Relaxed crystal structures

K3BP2 (Immm), relaxed in r2SCAN+rVV10:
{"group": "Immm", "cell": {"a": 5.119, "b": 7.612, "c": 8.895}, "sites": [["K", "2a", 0, 0, 0], ["K", "4j", 0.5, 0, 0.3017], ["B", "2c", 0.5, 0.5, 0], ["P", "4h", 0, 0.2321, 0.5]]}

K3BP2 (C2/c), relaxed in r2SCAN+rVV10:
{"group": "C2/c", "cell": {"a": 9.247, "b": 8.786, "c": 8.993, "beta": 111.49}, "sites": [["K", "4e", 0, 0.6519, 0.25], ["K", "8f", 0.2952, 0.4492, 0.517], ["B", "4e", 0, 0.2825, 0.25], ["P", "8f", 0.128, 0.2783, 0.1444]]}

K2NaBP2 (Immm), relaxed in r2SCAN+rVV10:
{"group": "Immm", "cell": {"a": 4.726, "b": 7.208, "c": 9.56}, "sites": [["K", "4i", 0, 0, 0.2988], ["Na", "2b", 0, 0.5, 0.5], ["B", "2d", 0.5, 0, 0.5], ["P", "4g", 0, 0.2544, 0]]}

K2NaBP2 (C2/m), relaxed in r2SCAN+rVV10:
{"group": "C2/m", "cell": {"a": 12.409, "b": 4.961, "c": 12.017, "beta": 120.48}, "sites": [["K", "4i", 0.5158, 0, 0.1774], ["K", "4i", 0.3234, 0, 0.4087], ["Na", "4i", 0.7978, 0, 0.133], ["B", "2a", 0, 0, 0], ["B", "2c", 0, 0, 0.5], ["P", "4i", 0.1654, 0, 0.0897], ["P", "4i", 0.0324, 0, 0.3723]]}

K2NaBP2 (P4/mbm), relaxed in r2SCAN+rVV10:
{"group": "P4/mbm", "cell": {"a": 8.121, "c": 4.945}, "sites": [["K", "4h", 0.343, 0.843, 0.5], ["Na", "2a", 0, 0, 0], ["B", "2d", 0, 0.5, 0], ["P", "4g", 0.1542, 0.6542, 0]]}
